Relaxed point defects in Sc4Ti3O12 (P-1)

Each is one defect in a periodic cell, named by the atoms that it adds and removes. Nearby atoms may have rearranged, and its site needn't be the most stable one. Unless it was free, the lattice is the bulk crystal's, which may come from another functional.

One interstitial Zn atom (O72Sc24Ti18Zn, charge +2), loosely relaxed in r2SCAN:
115
Lattice="-6.7782 5.9592 0.0041 2.0635 2.3212 -11.6603 -10.8442 -5.9591 0.0344" pbc="T T T"
O -9.339 -2.676 -11.335
O -4.468 3.279 -11.257
O -2.401 4.628 -11.216
O -8.317 4.759 -11.18
O -10.4 3.286 -11.06
Sc -0.535 3.746 -11.059
Sc -5.493 -1.736 -11.03
O -7.379 -0.865 -10.971
Sc -6.353 4.034 -10.985
Ti -5.314 7.153 -10.752
Ti -4.436 1.282 -10.601
O -0.424 1.601 -10.56
O -12.326 1.454 -10.536
O -6.349 1.74 -10.492
Ti -10.461 1.424 -10.222
O -10.1 -0.442 -9.822
O -4.262 -0.418 -9.766
O -5.133 5.503 -9.809
Sc -3.364 4.2 -9.498
Sc -8.214 -1.815 -9.398
O -14.953 1.982 -9.355
Sc -9.25 4.292 -9.442
O -3.22 2.057 -9.288
O -6.153 -2.312 -9.06
O -9.099 2.148 -9.114
O -1.177 3.647 -9.046
O -7.057 3.725 -9.002
Ti -13.185 1.74 -8.655
Ti -7.181 1.842 -8.591
Ti -1.351 1.785 -8.572
O -11.306 1.365 -8.307
O -13.422 -0.179 -8.212
O -7.561 -0.163 -8.171
O -8.504 5.819 -8.2
O -5.493 1.375 -8.091
O 0.367 1.363 -8.064
Sc -11.137 -0.739 -7.976
Sc -5.286 -0.703 -7.932
Sc -6.149 5.274 -7.924
O -9.356 -1.931 -7.666
O -4.389 4.078 -7.666
O -10.311 4.077 -7.65
O -13.757 2.082 -6.876
Sc -9.936 2.214 -6.946
Sc -4.099 2.215 -6.878
Sc -9.101 -3.768 -6.8
O -7.831 2.123 -6.829
O -1.99 2.124 -6.839
Ti -8.267 -0.728 -6.454
Ti -14.133 -0.701 -6.416
Ti -9.187 5.236 -6.433
O -9.916 0.183 -6.347
O -4.057 0.178 -6.285
O -12.146 -1.281 -6.248
O -6.291 -1.329 -6.246
O -7.188 4.683 -6.239
O -4.93 6.134 -6.231
O -8.384 -2.352 -5.356
O -11.534 2.15 -5.401
O -9.277 3.6 -5.392
O -3.394 3.655 -5.391
O -10.612 -3.818 -5.257
O -5.63 2.148 -5.349
Ti -6.397 -2.933 -5.186
Ti -7.279 3.047 -5.198
Ti -1.417 3.053 -5.187
Sc -11.428 0.133 -4.803
Sc -5.587 0.111 -4.756
O -7.697 0.2 -4.797
O -1.855 0.198 -4.806
O -13.55 0.241 -4.721
Sc -6.529 6.071 -4.686
O -5.297 -1.752 -3.97
O -6.155 4.207 -3.981
O -11.171 -1.703 -3.939
Sc -10.317 3.01 -3.708
Sc -4.402 3.028 -3.705
Sc -9.391 -2.896 -3.629
O -10.053 0.962 -3.574
O -4.192 0.951 -3.544
O -2.124 2.487 -3.471
O -7.108 -3.457 -3.393
O -7.961 2.465 -3.43
O -16.004 0.96 -3.289
Ti -8.334 0.539 -3.066
Ti -2.505 0.481 -3.044
Ti -14.123 0.582 -2.942
O -8.509 -1.324 -2.59
O -9.406 4.559 -2.631
O -14.378 -1.324 -2.543
O -0.589 0.18 -2.517
O -6.467 0.268 -2.35
Sc -12.317 -1.826 -2.21
O -12.355 0.339 -2.242
Sc -7.214 3.993 -2.188
Sc -6.325 -1.876 -2.14
O -5.425 2.742 -1.87
O -10.431 -3.191 -1.782
O -11.332 2.779 -1.823
Ti -10.065 -5.055 -1.378
O -3.343 0.578 -1.144
O -9.266 0.719 -1.075
O -14.98 0.868 -1.063
Ti -5.254 1.042 -1.036
Ti -11.15 1.129 -0.881
Sc -3.336 -1.708 -0.652
O -13.155 -2.785 -0.643
Sc -15.037 -1.901 -0.572
Sc -9.156 -1.427 -0.578
O -6.063 4.998 -0.57
O -8.148 3.525 -0.451
O -7.288 -2.305 -0.42
O -5.222 -0.957 -0.38
O -11.196 -0.963 -0.258
Zn -11.301 -2.98 0.028

One interstitial Zn atom (O72Sc24Ti18Zn, atomic moments summing to 1.8 μB), loosely relaxed in r2SCAN:
115
Lattice="-6.7782 5.9592 0.0041 2.0635 2.3212 -11.6603 -10.8442 -5.9591 0.0344" pbc="T T T"
O -4.459 3.26 -11.299
O -9.421 -2.695 -11.191
O -7.398 -1.178 -11.195
O -8.317 4.722 -11.181
O -2.424 4.733 -11.232
O -10.354 3.242 -11.13
Sc -6.346 4.007 -11.03
Sc -0.466 4.031 -11.027
Sc -12.231 4.053 -11.032
Ti -4.45 1.227 -10.698
Ti -5.359 7.145 -10.652
Ti -10.382 1.198 -10.564
O -12.294 1.562 -10.542
O -6.362 1.602 -10.532
O -0.484 1.565 -10.542
O -10.1 -0.506 -9.774
O -4.276 -0.462 -9.807
O -5.124 5.453 -9.805
Sc -8.323 -1.786 -9.502
Sc -3.362 4.148 -9.536
Sc -9.287 4.199 -9.467
O -3.182 2.005 -9.43
O -14.978 1.985 -9.321
O -9.093 2.02 -9.215
O -6.195 -2.303 -9.081
O -1.192 3.645 -9.058
O -7.046 3.678 -9.051
Ti -13.133 1.749 -8.68
Ti -1.371 1.747 -8.689
Ti -7.207 1.82 -8.645
O -8.476 5.793 -8.385
O -13.443 -0.213 -8.244
O -7.547 -0.163 -8.235
O -11.362 1.299 -8.212
O 0.354 1.328 -8.117
O -5.471 1.404 -8.133
Sc -11.128 -0.757 -7.952
Sc -5.396 -0.648 -8.044
Sc -6.137 5.235 -7.969
O -9.337 -1.942 -7.681
O -10.382 4.028 -7.682
O -4.362 4.025 -7.679
Sc -9.865 2.108 -7.069
Sc -9.103 -3.786 -6.887
O -13.793 2.014 -6.923
O -7.805 2.156 -6.853
O -2.085 1.898 -6.833
Sc -4.181 2.181 -6.786
Ti -14.114 -0.702 -6.472
Ti -2.226 -0.365 -6.486
Ti -8.21 -0.808 -6.439
O -9.887 0.134 -6.356
O -6.304 -1.369 -6.274
O -12.165 -1.34 -6.253
O -7.142 4.717 -6.255
O -4.918 6.112 -6.291
O -4.163 0.159 -6.196
Zn -11.17 4.137 -5.811
O -8.42 -2.401 -5.368
O -11.4 2.157 -5.428
O -3.397 3.655 -5.371
O -10.644 -3.796 -5.332
O -5.675 2.182 -5.268
O -9.258 3.685 -5.349
Ti -1.448 3.018 -5.151
Ti -7.353 3.123 -5.184
Ti -13.336 2.681 -5.137
Sc -11.381 0.134 -4.838
O -7.757 0.16 -4.77
O -13.477 0.419 -4.791
O -1.769 0.303 -4.7
Sc -6.458 6.102 -4.737
Sc -5.697 0.206 -4.555
O -11.2 -1.709 -3.945
O -5.181 -1.713 -3.943
O -6.225 4.257 -3.942
Sc -9.424 -2.919 -3.655
Sc -4.434 3.072 -3.671
Sc -10.166 2.964 -3.579
O -10.091 0.912 -3.491
O -15.916 0.988 -3.506
O -4.199 1.016 -3.413
O -8.015 2.479 -3.389
O -2.119 2.529 -3.38
O -7.085 -3.477 -3.238
Ti -8.355 0.497 -2.979
Ti -14.192 0.569 -2.934
Ti -2.43 0.567 -2.944
O -8.516 -1.361 -2.573
O -14.369 -1.329 -2.566
O -9.367 4.62 -2.542
O -6.469 0.296 -2.409
O -0.584 0.331 -2.303
Sc -6.275 -1.883 -2.156
O -12.38 0.311 -2.193
Sc -12.199 -1.832 -2.088
Sc -7.239 4.102 -2.121
O -10.438 -3.137 -1.819
O -11.286 2.778 -1.816
O -5.462 2.821 -1.85
O -9.2 0.715 -1.092
O -15.078 0.751 -1.082
O -3.269 0.754 -1.082
Ti -5.18 1.118 -1.059
Ti -10.203 -4.829 -0.972
Ti -11.112 1.089 -0.925
Sc -15.096 -1.716 -0.597
Sc -9.216 -1.691 -0.593
Sc -3.331 -1.738 -0.592
O -5.207 -0.926 -0.493
O -13.138 -2.417 -0.391
O -7.245 -2.406 -0.442
O -8.163 3.495 -0.428
O -6.141 5.011 -0.433
O -11.103 -0.943 -0.324

One interstitial Zn atom (O72Sc24Ti18Zn, charge +2), relaxed in HSE06:
115
Lattice="-6.7782 5.9592 0.0041 2.0635 2.3212 -11.6603 -10.8442 -5.9591 0.0344" pbc="T T T"
O -9.333 -2.675 -11.347
O -4.464 3.281 -11.256
O -2.403 4.625 -11.216
O -8.316 4.759 -11.177
O -10.396 3.295 -11.06
Sc -0.537 3.747 -11.078
Sc -5.493 -1.729 -11.035
O -7.372 -0.853 -10.96
Sc -6.352 4.032 -10.993
Ti -5.31 7.143 -10.753
Ti -4.426 1.281 -10.608
O -0.398 1.606 -10.567
O -12.299 1.445 -10.531
O -6.322 1.741 -10.487
Ti -10.452 1.424 -10.225
O -10.109 -0.432 -9.82
O -4.273 -0.407 -9.766
O -5.14 5.506 -9.814
Sc -3.36 4.199 -9.496
Sc -8.204 -1.815 -9.399
O -14.936 1.98 -9.369
Sc -9.25 4.294 -9.441
O -3.218 2.058 -9.295
O -6.15 -2.317 -9.068
O -9.101 2.148 -9.12
O -1.17 3.638 -9.059
O -7.055 3.72 -9.01
Ti -13.177 1.745 -8.641
Ti -7.182 1.849 -8.58
Ti -1.352 1.791 -8.56
O -11.309 1.361 -8.302
O -13.425 -0.18 -8.196
O -7.562 -0.17 -8.152
O -8.512 5.818 -8.187
O -5.515 1.372 -8.069
O 0.349 1.354 -8.052
Sc -11.14 -0.742 -7.977
Sc -5.285 -0.706 -7.931
Sc -6.153 5.267 -7.926
O -9.35 -1.932 -7.67
O -10.305 4.079 -7.65
O -4.386 4.078 -7.666
O -13.758 2.099 -6.888
Sc -9.941 2.213 -6.947
Sc -4.105 2.214 -6.879
Sc -9.103 -3.768 -6.808
O -7.835 2.141 -6.837
O -1.993 2.142 -6.849
Ti -8.274 -0.735 -6.455
Ti -14.139 -0.712 -6.415
Ti -9.19 5.23 -6.432
O -9.911 0.179 -6.347
O -4.045 0.177 -6.293
O -12.146 -1.273 -6.239
O -6.288 -1.323 -6.237
O -7.184 4.685 -6.232
O -4.919 6.133 -6.242
O -8.386 -2.359 -5.364
O -11.546 2.149 -5.39
O -9.282 3.598 -5.4
O -3.399 3.648 -5.401
O -10.62 -3.814 -5.256
O -5.642 2.149 -5.342
Ti -6.392 -2.922 -5.188
Ti -7.276 3.054 -5.2
Ti -1.413 3.06 -5.184
Sc -11.429 0.133 -4.795
Sc -5.581 0.111 -4.756
O -7.693 0.182 -4.788
O -1.852 0.18 -4.798
O -13.552 0.225 -4.709
Sc -6.524 6.072 -4.686
O -5.299 -1.754 -3.97
O -6.161 4.206 -3.981
O -11.179 -1.703 -3.934
Sc -10.311 3.014 -3.706
Sc -4.402 3.032 -3.705
Sc -9.391 -2.892 -3.627
O -10.035 0.967 -3.586
O -4.171 0.955 -3.566
O -2.124 2.494 -3.489
O -7.104 -3.456 -3.408
O -7.954 2.465 -3.445
O -16.001 0.963 -3.294
Ti -8.333 0.532 -3.079
Ti -2.504 0.473 -3.056
Ti -14.131 0.579 -2.957
O -8.513 -1.317 -2.578
O -9.408 4.562 -2.623
O -14.381 -1.318 -2.533
O -0.587 0.18 -2.512
O -6.467 0.266 -2.343
Sc -12.327 -1.824 -2.206
O -12.373 0.342 -2.228
Sc -7.214 3.99 -2.191
Sc -6.327 -1.875 -2.142
O -5.413 2.731 -1.871
O -10.424 -3.199 -1.783
O -11.323 2.774 -1.819
Ti -10.076 -5.055 -1.376
O -3.366 0.58 -1.148
O -9.29 0.715 -1.07
O -15.009 0.882 -1.067
Ti -5.261 1.042 -1.03
Ti -11.153 1.139 -0.879
O -13.161 -2.788 -0.647
Sc -15.038 -1.906 -0.566
Sc -3.334 -1.71 -0.643
Sc -9.151 -1.426 -0.559
O -6.068 4.99 -0.572
O -8.147 3.522 -0.455
O -7.285 -2.301 -0.421
O -5.222 -0.961 -0.383
O -11.2 -0.962 -0.249
Zn -11.3 -2.978 0.029

One interstitial Zn atom (O72Sc24Ti18Zn, atomic moments summing to 1.8 μB), loosely relaxed in HSE06:
115
Lattice="-6.7782 5.9592 0.0041 2.0635 2.3212 -11.6603 -10.8442 -5.9591 0.0344" pbc="T T T"
O -4.454 3.259 -11.297
O -9.414 -2.69 -11.188
O -7.399 -1.175 -11.194
O -8.317 4.716 -11.178
O -2.424 4.729 -11.226
O -10.352 3.248 -11.132
Sc -6.347 4.006 -11.038
Sc -0.465 4.033 -11.038
Sc -12.232 4.06 -11.044
Ti -4.446 1.223 -10.701
Ti -5.35 7.136 -10.656
Ti -10.375 1.194 -10.575
O -12.27 1.55 -10.539
O -6.344 1.596 -10.53
O -0.461 1.552 -10.537
O -10.114 -0.496 -9.775
O -4.291 -0.453 -9.807
O -5.134 5.454 -9.803
Sc -8.322 -1.788 -9.504
Sc -3.359 4.147 -9.53
Sc -9.294 4.201 -9.467
O -3.184 2.002 -9.431
O -14.971 1.975 -9.336
O -9.099 2.018 -9.209
O -6.198 -2.31 -9.095
O -1.19 3.632 -9.066
O -7.046 3.669 -9.057
Ti -1.376 1.742 -8.672
Ti -13.131 1.76 -8.662
Ti -7.209 1.826 -8.633
O -8.481 5.791 -8.383
O -13.45 -0.221 -8.227
O -7.552 -0.169 -8.225
O -11.387 1.291 -8.181
O 0.333 1.322 -8.091
O -5.497 1.405 -8.11
Sc -11.135 -0.762 -7.954
Sc -5.408 -0.647 -8.042
Sc -6.143 5.231 -7.972
O -9.332 -1.942 -7.69
O -10.394 4.018 -7.688
O -4.362 4.023 -7.675
Sc -9.873 2.105 -7.066
Sc -9.116 -3.782 -6.888
O -13.809 2.038 -6.942
O -7.811 2.166 -6.859
O -2.083 1.924 -6.843
Sc -4.181 2.177 -6.785
Ti -14.123 -0.719 -6.479
Ti -2.23 -0.388 -6.479
Ti -8.218 -0.813 -6.436
O -9.875 0.127 -6.359
O -6.317 -1.358 -6.274
O -4.899 6.118 -6.304
O -12.165 -1.332 -6.245
O -4.176 0.164 -6.204
O -7.11 4.712 -6.24
Zn -11.17 4.137 -5.81
O -8.452 -2.396 -5.383
O -11.386 2.152 -5.421
O -3.396 3.647 -5.379
O -10.663 -3.802 -5.319
O -5.687 2.189 -5.265
O -9.245 3.674 -5.349
Ti -7.344 3.128 -5.187
Ti -13.332 2.704 -5.145
Ti -1.439 3.034 -5.145
Sc -11.381 0.139 -4.838
O -7.751 0.15 -4.765
O -13.479 0.392 -4.78
O -1.753 0.278 -4.682
Sc -6.446 6.098 -4.735
Sc -5.689 0.211 -4.558
O -11.2 -1.707 -3.948
O -5.168 -1.703 -3.936
O -6.23 4.258 -3.934
Sc -9.419 -2.915 -3.651
Sc -4.427 3.078 -3.669
Sc -10.154 2.963 -3.581
O -10.065 0.911 -3.513
O -15.895 0.994 -3.532
O -4.174 1.025 -3.443
O -8.01 2.485 -3.398
O -2.112 2.537 -3.396
O -7.082 -3.475 -3.24
Ti -8.353 0.49 -2.991
Ti -14.187 0.574 -2.951
Ti -2.431 0.556 -2.961
O -8.516 -1.353 -2.567
O -14.372 -1.316 -2.558
O -9.364 4.626 -2.529
O -6.463 0.298 -2.414
O -0.591 0.341 -2.288
Sc -6.268 -1.885 -2.157
O -12.378 0.314 -2.193
Sc -12.203 -1.831 -2.093
Sc -7.24 4.104 -2.119
O -10.428 -3.139 -1.821
O -11.271 2.769 -1.816
O -5.448 2.812 -1.849
O -9.218 0.72 -1.093
O -15.101 0.763 -1.086
O -3.293 0.766 -1.085
Ti -10.212 -4.821 -0.968
Ti -5.187 1.122 -1.048
Ti -11.116 1.094 -0.922
Sc -15.097 -1.717 -0.586
Sc -9.216 -1.69 -0.586
Sc -3.33 -1.744 -0.58
O -5.21 -0.932 -0.491
O -13.138 -2.413 -0.397
O -7.245 -2.4 -0.445
O -8.163 3.491 -0.429
O -6.147 5.005 -0.436
O -11.108 -0.943 -0.326

One interstitial Zn atom (O72Sc24Ti18Zn, charge +1, atomic moments summing to 0.9 μB), loosely relaxed in HSE06:
115
Lattice="-6.7782 5.9592 0.0041 2.0635 2.3212 -11.6603 -10.8442 -5.9591 0.0344" pbc="T T T"
O -4.48 3.276 -11.262
O -9.367 -2.714 -11.233
O -2.413 4.619 -11.215
O -8.324 4.751 -11.174
Sc -0.551 3.727 -11.069
Sc -5.481 -1.727 -11.042
O -7.384 -0.909 -10.998
O -10.396 3.298 -11.05
Sc -6.369 4.024 -11
Ti -5.32 7.137 -10.736
Ti -4.45 1.285 -10.617
O -0.448 1.58 -10.56
O -12.29 1.427 -10.527
O -6.35 1.723 -10.494
Ti -10.439 1.415 -10.231
O -10.105 -0.434 -9.828
O -4.274 -0.401 -9.767
O -5.151 5.491 -9.807
Sc -3.375 4.202 -9.495
Sc -8.219 -1.838 -9.409
Sc -9.254 4.29 -9.44
O -14.937 1.961 -9.327
O -3.23 2.062 -9.297
O -6.153 -2.322 -9.072
O -9.103 2.148 -9.109
O -1.175 3.638 -9.054
O -7.059 3.717 -9.01
Ti -13.172 1.741 -8.636
Ti -7.187 1.845 -8.582
Ti -1.358 1.786 -8.576
O -11.307 1.357 -8.288
O -13.427 -0.18 -8.2
O -7.564 -0.173 -8.163
O -8.515 5.813 -8.185
O -5.517 1.37 -8.071
O 0.346 1.353 -8.062
Sc -11.136 -0.738 -7.982
Sc -5.289 -0.707 -7.935
Sc -6.152 5.265 -7.922
O -9.354 -1.933 -7.674
O -4.392 4.079 -7.668
O -10.311 4.078 -7.647
O -13.75 2.099 -6.881
O -1.998 2.141 -6.859
Sc -9.938 2.212 -6.943
Sc -4.103 2.221 -6.888
Sc -9.097 -3.771 -6.817
O -7.832 2.145 -6.836
Ti -8.269 -0.734 -6.459
Ti -14.13 -0.696 -6.401
Ti -9.189 5.232 -6.43
O -12.148 -1.266 -6.258
O -9.904 0.179 -6.349
O -4.044 0.181 -6.296
O -4.924 6.137 -6.251
O -6.284 -1.316 -6.237
O -7.183 4.687 -6.228
O -8.382 -2.351 -5.374
O -11.542 2.159 -5.394
O -9.28 3.599 -5.397
O -3.4 3.656 -5.409
O -10.625 -3.813 -5.275
O -5.639 2.161 -5.345
Ti -6.392 -2.92 -5.183
Ti -7.273 3.06 -5.189
Ti -1.411 3.066 -5.197
Sc -11.446 0.141 -4.795
Sc -5.569 0.124 -4.753
O -7.682 0.201 -4.801
O -1.852 0.176 -4.801
O -13.549 0.226 -4.719
Sc -6.519 6.082 -4.672
O -11.182 -1.695 -3.977
O -5.291 -1.742 -3.972
O -6.161 4.215 -3.973
Sc -10.315 3.015 -3.704
Sc -4.389 3.033 -3.707
Sc -9.4 -2.888 -3.625
O -10.022 0.974 -3.609
O -4.163 0.969 -3.571
O -2.117 2.503 -3.512
O -7.078 -3.449 -3.414
O -15.964 0.979 -3.354
O -7.946 2.478 -3.434
Ti -8.325 0.542 -3.091
Ti -2.485 0.457 -3.048
Ti -14.163 0.583 -2.92
O -8.474 -1.303 -2.604
O -9.425 4.555 -2.623
O -14.374 -1.317 -2.537
O -0.63 0.196 -2.491
O -6.456 0.279 -2.355
O -12.324 0.317 -2.251
Sc -12.291 -1.836 -2.222
Sc -7.204 4.018 -2.167
Sc -6.328 -1.867 -2.148
O -5.403 2.734 -1.877
O -10.407 -3.036 -1.82
O -11.332 2.767 -1.819
Ti -10.054 -5.051 -1.303
O -3.377 0.57 -1.146
O -9.311 0.695 -1.081
O -14.889 0.901 -1.076
Ti -5.26 1.047 -1.034
Ti -11.173 1.117 -0.885
O -13.159 -2.819 -0.668
Sc -15.031 -1.907 -0.571
Sc -3.351 -1.725 -0.639
Sc -9.183 -1.457 -0.604
O -8.174 3.511 -0.456
O -6.08 4.917 -0.5
O -7.298 -2.287 -0.425
O -5.237 -0.96 -0.386
O -11.22 -0.967 -0.202
Zn -11.309 -3.026 -0.007
